Relaxed structures from a DFT study of Re on Ru's site at the top of the slip by 1/3[1-100] on (0001) in Ru (P63/mmc)

They can include metastable forms and reference structures, such as a clean host or a free molecule. Learned potentials proposed many of the starting structures, and made any amorphous part.

A guest at one site (ReRu119), relaxed in r2SCAN with the slip held:
120
Lattice="8.1128 -4.6839 0 0 9.3679 0 0 0.8743 21.4274" pbc="T T T"
Ru 5.408 -1.562 0.991
Ru 1.353 0.78 0.992
Ru 4.056 0.78 0.992
Ru 6.762 0.781 0.993
Ru 0 3.123 0.993
Ru 2.704 3.123 0.992
Ru 5.408 3.123 0.993
Ru 1.351 5.465 0.992
Ru 4.057 5.465 0.992
Ru 6.759 5.465 0.993
Ru 0 7.806 0.991
Ru 2.704 7.807 0.992
Ru 8.11 -3.119 3.133
Ru 4.053 -0.784 3.138
Ru 6.759 -0.781 3.138
Ru 2.704 1.561 3.141
Ru 5.411 1.565 3.133
Ru 1.347 3.903 3.133
Ru 4.062 3.903 3.133
Ru 6.762 3.903 3.138
Ru 0.001 6.246 3.139
Ru 2.704 6.245 3.14
Ru 5.408 6.246 3.139
Ru 1.356 8.584 3.138
Ru 5.407 -1.561 5.259
Ru 8.112 -1.56 5.255
Ru 1.357 0.781 5.262
Ru 4.052 0.781 5.262
Ru 6.762 0.781 5.255
Ru 2.704 3.125 5.252
Ru 5.41 3.124 5.255
Ru 1.351 5.463 5.257
Ru 4.058 5.463 5.257
Ru 6.76 5.465 5.255
Ru 0.002 7.807 5.259
Ru 2.704 7.804 5.261
Ru 8.103 -3.118 7.353
Ru 4.043 -0.774 7.366
Ru 6.767 -0.779 7.36
Re 2.704 1.565 7.379
Ru 5.418 1.566 7.353
Ru 8.108 1.562 7.369
Ru 1.342 3.89 7.358
Ru 4.066 3.89 7.358
Ru 6.754 3.905 7.36
Ru 2.704 6.241 7.362
Ru 5.413 6.246 7.369
Ru 1.366 8.594 7.366
Ru 6.773 -3.027 9.668
Ru 2.704 -0.686 9.675
Ru 5.411 -0.692 9.665
Ru 8.109 -0.68 9.67
Ru 1.34 1.65 9.664
Ru 4.069 1.65 9.664
Ru 6.748 1.657 9.668
Ru 2.704 4 9.664
Ru 5.412 4.004 9.67
Ru 8.111 3.992 9.665
Ru 1.365 6.338 9.665
Ru 4.044 6.338 9.665
Ru 5.408 -2.249 11.769
Ru 1.352 0.092 11.773
Ru 4.057 0.092 11.773
Ru 6.759 0.094 11.771
Ru -0.001 2.438 11.776
Ru 2.704 2.435 11.767
Ru 5.409 2.438 11.776
Ru 1.353 4.778 11.77
Ru 4.055 4.778 11.77
Ru 6.763 4.778 11.771
Ru 0 7.119 11.769
Ru 2.704 7.119 11.774
Ru 6.76 -3.029 13.888
Ru 2.704 -0.686 13.891
Ru 5.408 -0.688 13.889
Ru 1.353 1.655 13.889
Ru 4.056 1.655 13.889
Ru 6.762 1.655 13.888
Ru 0 3.998 13.889
Ru 2.704 3.996 13.889
Ru 5.408 3.998 13.889
Ru 1.351 6.338 13.888
Ru 4.058 6.338 13.888
Ru 0 8.68 13.889
Ru 5.409 -2.249 16.035
Ru 1.352 0.093 16.034
Ru 4.057 0.093 16.034
Ru 6.761 0.094 16.033
Ru 0 2.436 16.033
Ru 2.704 2.435 16.031
Ru 5.408 2.436 16.033
Ru 1.352 4.778 16.033
Ru 4.057 4.778 16.033
Ru 6.761 4.778 16.033
Ru 0 7.119 16.035
Ru 2.704 7.12 16.034
Ru 6.761 -3.029 18.166
Ru 2.704 -0.686 18.166
Ru 5.408 -0.687 18.166
Ru 1.353 1.656 18.166
Ru 4.055 1.656 18.166
Ru 6.76 1.655 18.166
Ru 0 3.997 18.166
Ru 2.704 3.996 18.166
Ru 5.408 3.997 18.166
Ru 1.352 6.339 18.166
Ru 4.056 6.339 18.166
Ru 0 8.681 18.166
Ru 5.409 -2.248 20.288
Ru 1.353 0.093 20.288
Ru 4.056 0.093 20.288
Ru 6.761 0.094 20.287
Ru 0 2.436 20.289
Ru 2.704 2.436 20.291
Ru 5.409 2.436 20.289
Ru 1.351 4.778 20.288
Ru 4.057 4.778 20.288
Ru 6.76 4.778 20.287
Ru 0 7.12 20.288
Ru 2.704 7.12 20.287

A guest at one site (ReRu119), relaxed in r2SCAN with the slip held:
120
Lattice="8.1128 -4.6839 0 0 9.3679 0 0 0.8743 21.4274" pbc="T T T"
Ru 5.409 -1.561 0.991
Ru 1.352 0.78 0.998
Ru 4.058 0.777 0.989
Ru 6.76 0.78 0.992
Ru 0.002 3.127 0.988
Ru 2.703 3.127 0.988
Ru 5.408 3.123 0.991
Ru 8.108 3.123 0.988
Ru 1.352 5.465 0.991
Ru 4.057 5.464 0.992
Ru 6.759 5.461 0.989
Ru 2.709 7.807 0.988
Ru 8.111 -3.122 3.141
Ru 4.058 -0.781 3.137
Ru 6.761 -0.782 3.139
Ru 2.706 1.562 3.141
Ru 5.407 1.562 3.139
Ru 1.352 3.905 3.136
Ru 4.056 3.902 3.139
Ru 6.759 3.903 3.137
Ru 0 6.246 3.139
Ru 2.704 6.246 3.139
Ru 5.41 6.246 3.139
Ru 1.352 8.586 3.145
Ru 5.408 -1.56 5.257
Re 1.352 0.779 5.27
Ru 4.057 0.775 5.26
Ru 6.76 0.779 5.256
Ru 0.005 3.128 5.257
Ru 2.699 3.128 5.257
Ru 5.409 3.124 5.257
Ru 8.105 3.124 5.258
Ru 1.352 5.465 5.254
Ru 4.057 5.463 5.256
Ru 6.761 5.459 5.26
Ru 2.712 7.808 5.258
Ru 4.053 -0.78 7.369
Ru 6.759 -0.779 7.36
Ru 0.002 1.566 7.364
Ru 2.702 1.566 7.364
Ru 5.408 1.562 7.361
Ru 8.111 1.558 7.359
Ru 1.352 3.907 7.365
Ru 4.058 3.905 7.36
Ru 6.764 3.904 7.369
Ru 2.706 6.242 7.359
Ru 5.409 6.246 7.361
Ru 1.352 8.574 7.361
Ru 6.754 -3.028 9.673
Ru 2.707 -0.683 9.671
Ru 5.409 -0.688 9.668
Ru 1.352 1.648 9.663
Ru 4.063 1.655 9.673
Ru 6.763 1.656 9.667
Ru 0 3.995 9.665
Ru 2.704 3.995 9.665
Ru 5.408 3.996 9.668
Ru 8.11 4.001 9.671
Ru 1.352 6.34 9.666
Ru 4.054 6.339 9.667
Ru 5.408 -2.249 11.771
Ru 1.352 0.094 11.772
Ru 4.056 0.094 11.772
Ru 6.762 0.093 11.77
Ru 0.001 2.436 11.771
Ru 2.703 2.436 11.771
Ru 5.409 2.435 11.771
Ru 1.352 4.778 11.77
Ru 4.055 4.777 11.77
Ru 6.761 4.778 11.772
Ru 0 7.119 11.77
Ru 2.705 7.119 11.77
Ru 6.761 -3.029 13.889
Ru 2.705 -0.687 13.889
Ru 5.409 -0.687 13.888
Ru 1.352 1.654 13.886
Ru 4.056 1.655 13.889
Ru 6.761 1.655 13.889
Ru 0 3.997 13.888
Ru 2.705 3.997 13.888
Ru 5.408 3.997 13.888
Ru 1.352 6.339 13.888
Ru 4.056 6.339 13.889
Ru 0 8.681 13.889
Ru 5.408 -2.248 16.033
Ru 1.352 0.095 16.034
Ru 4.056 0.094 16.033
Ru 6.761 0.094 16.033
Ru 0.001 2.435 16.033
Ru 2.704 2.435 16.033
Ru 5.409 2.436 16.033
Ru 1.352 4.777 16.033
Ru 4.056 4.778 16.033
Ru 6.761 4.778 16.033
Ru 0 7.12 16.033
Ru 2.705 7.12 16.033
Ru 6.761 -3.03 18.167
Ru 2.705 -0.686 18.166
Ru 5.409 -0.687 18.164
Ru 1.352 1.655 18.167
Ru 4.056 1.654 18.167
Ru 6.761 1.655 18.165
Ru 0.001 3.997 18.166
Ru 2.704 3.997 18.166
Ru 5.408 3.997 18.164
Ru 1.352 6.339 18.164
Ru 4.057 6.339 18.165
Ru 0 8.682 18.166
Ru 5.408 -2.248 20.287
Ru 1.352 0.094 20.29
Ru 4.056 0.093 20.287
Ru 6.76 0.094 20.286
Ru 0 2.436 20.289
Ru 2.704 2.436 20.289
Ru 5.409 2.436 20.287
Ru 1.352 4.777 20.287
Ru 4.057 4.778 20.286
Ru 6.761 4.777 20.287
Ru 0 7.119 20.286
Ru 2.705 7.119 20.286

A guest at one site (ReRu119), relaxed in r2SCAN with the slip held:
120
Lattice="8.1128 -4.6839 0 0 9.3679 0 0 0.8743 21.4274" pbc="T T T"
Ru 5.408 -1.56 0.993
Ru 8.111 -1.56 0.991
Ru 1.35 0.779 0.996
Ru 4.059 0.779 0.996
Ru 6.759 0.78 0.993
Ru 2.704 3.125 0.995
Ru 5.41 3.124 0.991
Ru 1.353 5.464 0.993
Ru 4.056 5.464 0.993
Ru 6.762 5.464 0.993
Ru 0 7.808 0.993
Ru 2.704 7.804 0.99
Ru 8.111 -3.116 3.139
Ru 4.051 -0.785 3.139
Ru 6.761 -0.781 3.14
Re 2.704 1.562 3.139
Ru 5.41 1.568 3.139
Ru 1.345 3.901 3.139
Ru 4.063 3.901 3.139
Ru 6.76 3.903 3.14
Ru 0 6.245 3.141
Ru 2.704 6.245 3.14
Ru 5.408 6.245 3.141
Ru 1.358 8.583 3.139
Ru 5.407 -1.559 5.259
Ru 8.111 -1.559 5.261
Ru 1.349 0.778 5.257
Ru 4.059 0.778 5.257
Ru 6.759 0.78 5.259
Ru 2.704 3.125 5.255
Ru 5.41 3.124 5.261
Ru 1.353 5.464 5.259
Ru 4.055 5.464 5.259
Ru 6.763 5.464 5.259
Ru 0.001 7.809 5.259
Ru 2.704 7.804 5.261
Ru 8.107 -3.12 7.367
Ru 4.054 -0.785 7.369
Ru 6.76 -0.781 7.363
Ru 2.704 1.563 7.353
Ru 5.415 1.564 7.367
Ru 1.35 3.903 7.37
Ru 4.059 3.903 7.37
Ru 6.761 3.903 7.363
Ru 0 6.246 7.362
Ru 2.704 6.245 7.362
Ru 5.409 6.246 7.362
Ru 1.355 8.583 7.369
Ru 6.761 -3.03 9.666
Ru 2.704 -0.687 9.671
Ru 5.409 -0.687 9.668
Ru 1.353 1.654 9.665
Ru 4.055 1.654 9.665
Ru 6.761 1.654 9.666
Ru 0.001 3.999 9.667
Ru 2.704 3.996 9.668
Ru 5.408 3.999 9.667
Ru 1.352 6.339 9.666
Ru 4.056 6.339 9.666
Ru 0 8.681 9.668
Ru 5.408 -2.249 11.771
Ru 1.352 0.094 11.771
Ru 4.057 0.094 11.771
Ru 6.761 0.094 11.771
Ru 0.001 2.436 11.769
Ru 2.704 2.435 11.767
Ru 5.408 2.436 11.769
Ru 1.352 4.778 11.771
Ru 4.057 4.778 11.771
Ru 6.761 4.778 11.771
Ru 0 7.119 11.771
Ru 2.704 7.119 11.771
Ru 6.761 -3.029 13.887
Ru 2.704 -0.686 13.888
Ru 5.408 -0.687 13.888
Ru 1.353 1.656 13.888
Ru 4.055 1.656 13.888
Ru 6.76 1.655 13.887
Ru 0 3.997 13.888
Ru 2.704 3.996 13.888
Ru 5.408 3.997 13.888
Ru 1.352 6.339 13.888
Ru 4.057 6.339 13.888
Ru 0 8.681 13.888
Ru 5.409 -2.248 16.033
Ru 1.352 0.093 16.033
Ru 4.056 0.093 16.033
Ru 6.76 0.094 16.032
Ru 0 2.436 16.033
Ru 2.704 2.436 16.035
Ru 5.408 2.436 16.033
Ru 1.351 4.777 16.033
Ru 4.057 4.777 16.033
Ru 6.761 4.778 16.032
Ru 0 7.12 16.033
Ru 2.704 7.12 16.032
Ru 6.76 -3.029 18.164
Ru 2.704 -0.686 18.164
Ru 5.409 -0.687 18.164
Ru 1.353 1.655 18.165
Ru 4.056 1.655 18.165
Ru 6.761 1.655 18.164
Ru 0.001 3.997 18.164
Ru 2.704 3.997 18.166
Ru 5.408 3.997 18.164
Ru 1.352 6.339 18.164
Ru 4.057 6.339 18.164
Ru 0 8.681 18.164
Ru 5.409 -2.248 20.287
Ru 8.111 -2.246 20.284
Ru 1.354 0.091 20.284
Ru 4.054 0.091 20.284
Ru 6.76 0.094 20.287
Ru 2.704 2.436 20.293
Ru 5.41 2.438 20.284
Ru 1.349 4.778 20.284
Ru 4.06 4.778 20.284
Ru 6.761 4.778 20.287
Ru 0 7.12 20.287
Ru 2.704 7.119 20.286

A guest at one site (ReRu119), relaxed in r2SCAN with the slip held:
120
Lattice="8.1128 -4.6839 0 0 9.3679 0 0 0.8743 21.4274" pbc="T T T"
Ru 5.409 -1.561 0.994
Re 1.352 0.781 0.992
Ru 4.058 0.774 0.994
Ru 6.761 0.781 0.994
Ru 0.005 3.127 0.995
Ru 2.699 3.127 0.995
Ru 5.409 3.122 0.994
Ru 8.107 3.125 0.994
Ru 1.352 5.465 0.994
Ru 4.056 5.465 0.994
Ru 6.759 5.458 0.994
Ru 2.711 7.809 0.994
Ru 8.111 -3.122 3.138
Ru 4.059 -0.782 3.142
Ru 6.761 -0.782 3.14
Ru 2.706 1.562 3.138
Ru 5.407 1.561 3.141
Ru 1.352 3.906 3.142
Ru 4.056 3.902 3.14
Ru 6.759 3.902 3.142
Ru 0 6.247 3.141
Ru 2.704 6.247 3.141
Ru 5.41 6.245 3.141
Ru 1.352 8.585 3.139
Ru 5.41 -1.562 5.26
Ru 1.352 0.781 5.256
Ru 4.058 0.778 5.262
Ru 6.761 0.78 5.26
Ru 0.002 3.125 5.262
Ru 2.702 3.125 5.262
Ru 5.407 3.122 5.26
Ru 8.109 3.123 5.262
Ru 1.352 5.467 5.259
Ru 4.056 5.464 5.26
Ru 6.759 5.462 5.262
Ru 2.708 7.807 5.262
Ru 4.056 -0.781 7.365
Ru 6.761 -0.78 7.364
Ru 0 1.562 7.363
Ru 2.704 1.562 7.363
Ru 5.409 1.561 7.365
Ru 8.112 1.562 7.364
Ru 1.352 3.905 7.364
Ru 4.057 3.903 7.364
Ru 6.761 3.903 7.365
Ru 2.705 6.246 7.364
Ru 5.408 6.245 7.365
Ru 1.352 8.584 7.362
Ru 6.761 -3.029 9.666
Ru 2.705 -0.686 9.666
Ru 5.409 -0.687 9.666
Ru 1.352 1.654 9.662
Ru 4.056 1.655 9.666
Ru 6.761 1.655 9.667
Ru 0 3.997 9.666
Ru 2.704 3.997 9.666
Ru 5.408 3.997 9.666
Ru 1.352 6.339 9.667
Ru 4.057 6.339 9.667
Ru 0 8.682 9.666
Ru 5.409 -2.248 11.77
Ru 1.352 0.094 11.77
Ru 4.056 0.094 11.77
Ru 6.761 0.093 11.77
Ru 0.001 2.435 11.77
Ru 2.703 2.435 11.77
Ru 5.408 2.436 11.77
Ru 1.352 4.777 11.769
Ru 4.056 4.777 11.77
Ru 6.761 4.778 11.77
Ru 0 7.12 11.77
Ru 2.704 7.12 11.77
Ru 6.761 -3.029 13.888
Ru 2.705 -0.687 13.888
Ru 5.409 -0.687 13.886
Ru 1.352 1.655 13.889
Ru 4.056 1.655 13.888
Ru 6.761 1.655 13.887
Ru 0 3.997 13.888
Ru 2.704 3.997 13.888
Ru 5.408 3.997 13.886
Ru 1.352 6.339 13.887
Ru 4.057 6.339 13.887
Ru 0 8.681 13.888
Ru 5.408 -2.248 16.031
Ru 1.352 0.093 16.033
Ru 4.056 0.093 16.031
Ru 6.761 0.094 16.031
Ru 0 2.436 16.032
Ru 2.704 2.436 16.032
Ru 5.409 2.436 16.031
Ru 1.352 4.777 16.031
Ru 4.056 4.778 16.031
Ru 6.761 4.777 16.031
Ru -0.001 7.12 16.031
Ru 2.705 7.12 16.031
Ru 6.759 -3.032 18.162
Ru 2.708 -0.686 18.161
Ru 5.41 -0.688 18.164
Ru 1.352 1.655 18.169
Ru 4.058 1.652 18.162
Ru 6.761 1.655 18.164
Ru 0.002 4 18.162
Ru 2.702 4 18.162
Ru 5.407 3.996 18.164
Ru 8.109 3.998 18.161
Ru 1.352 6.34 18.163
Ru 4.057 6.339 18.164
Ru 5.41 -2.248 20.288
Ru 8.111 -2.247 20.291
Ru 1.352 0.091 20.291
Ru 4.059 0.092 20.286
Ru 6.761 0.092 20.288
Ru 2.706 2.437 20.291
Ru 5.407 2.436 20.288
Ru 1.352 4.781 20.287
Ru 4.056 4.776 20.288
Ru 6.758 4.776 20.286
Ru 0.001 7.121 20.287
Ru 2.704 7.121 20.287

A guest at one site (ReRu119), relaxed in r2SCAN with the slip held:
120
Lattice="8.1128 -4.6839 0 0 9.3679 0 0 0.8743 21.4274" pbc="T T T"
Ru 5.409 -1.562 0.996
Ru 1.352 0.78 0.991
Ru 4.058 0.777 0.999
Ru 6.761 0.781 0.996
Ru 0.002 3.126 0.999
Ru 2.702 3.126 0.999
Ru 5.408 3.122 0.996
Ru 8.109 3.122 1
Ru 1.352 5.465 0.996
Ru 4.056 5.464 0.996
Ru 6.759 5.461 0.999
Ru 2.708 7.806 1
Ru 4.056 -0.78 3.142
Ru 6.761 -0.78 3.142
Ru 0 1.561 3.14
Ru 2.704 1.561 3.14
Ru 5.409 1.561 3.142
Ru 1.352 3.902 3.142
Ru 4.057 3.904 3.142
Ru 6.761 3.903 3.142
Ru -0.001 6.245 3.142
Ru 2.705 6.245 3.142
Ru 5.408 6.245 3.142
Ru 1.352 8.587 3.14
Ru 5.409 -1.561 5.259
Ru 1.352 0.781 5.257
Ru 4.056 0.781 5.258
Ru 6.761 0.78 5.259
Ru 0 3.123 5.258
Ru 2.704 3.123 5.258
Ru 5.408 3.122 5.259
Ru 1.352 5.465 5.259
Ru 4.057 5.464 5.259
Ru 6.761 5.465 5.258
Ru -0.001 7.806 5.258
Ru 2.705 7.806 5.258
Ru 4.056 -0.78 7.362
Ru 6.761 -0.78 7.362
Ru 0.002 1.56 7.363
Ru 2.702 1.56 7.363
Ru 5.409 1.561 7.362
Ru 1.352 3.904 7.362
Ru 4.057 3.904 7.362
Ru 6.761 3.904 7.362
Ru 0 6.245 7.361
Ru 2.705 6.245 7.361
Ru 5.408 6.245 7.362
Ru 1.352 8.587 7.361
Ru 6.76 -3.03 9.665
Ru 2.704 -0.686 9.665
Ru 5.409 -0.687 9.663
Ru 1.352 1.657 9.669
Ru 4.057 1.654 9.665
Ru 6.761 1.655 9.665
Ru 0 3.997 9.665
Ru 2.704 3.997 9.665
Ru 5.408 3.996 9.663
Ru 1.352 6.339 9.664
Ru 4.056 6.339 9.665
Ru 0 8.682 9.665
Ru 5.408 -2.248 11.767
Ru 1.352 0.095 11.769
Ru 4.056 0.093 11.767
Ru 6.76 0.094 11.767
Ru 0 2.435 11.77
Ru 2.704 2.435 11.77
Ru 5.409 2.436 11.767
Ru 1.352 4.777 11.767
Ru 4.057 4.778 11.767
Ru 6.761 4.777 11.767
Ru 0 7.119 11.767
Ru 2.704 7.119 11.767
Ru 6.759 -3.032 13.883
Ru 2.708 -0.686 13.883
Ru 5.409 -0.687 13.885
Ru 1.352 1.655 13.893
Ru 4.058 1.652 13.883
Ru 6.761 1.655 13.886
Ru 0.002 4 13.883
Ru 2.702 4 13.883
Ru 5.408 3.997 13.885
Ru 8.109 3.998 13.883
Ru 1.352 6.339 13.885
Ru 4.057 6.339 13.886
Ru 5.41 -2.248 16.032
Ru 8.111 -2.247 16.035
Ru 1.352 0.091 16.035
Ru 4.058 0.093 16.03
Ru 6.761 0.093 16.033
Ru 2.706 2.437 16.035
Ru 5.408 2.436 16.032
Ru 1.352 4.78 16.03
Ru 4.056 4.777 16.033
Ru 6.759 4.777 16.03
Ru 0.001 7.12 16.032
Ru 2.704 7.12 16.032
Ru 6.759 -3.036 18.166
Ru 2.711 -0.685 18.165
Ru 5.408 -0.687 18.166
Ru 4.058 1.648 18.166
Re 1.352 1.655 18.166
Ru 6.761 1.655 18.166
Ru 0.005 4.002 18.166
Ru 2.699 4.002 18.166
Ru 5.409 3.997 18.166
Ru 8.106 3.999 18.165
Ru 1.352 6.339 18.167
Ru 4.056 6.339 18.166
Ru 5.41 -2.248 20.29
Ru 8.111 -2.247 20.287
Ru 1.352 0.091 20.287
Ru 4.058 0.093 20.292
Ru 6.761 0.092 20.289
Ru 2.706 2.437 20.287
Ru 5.407 2.436 20.29
Ru 1.352 4.781 20.292
Ru 4.056 4.776 20.289
Ru 6.759 4.776 20.292
Ru 0.001 7.121 20.29
Ru 2.703 7.121 20.29
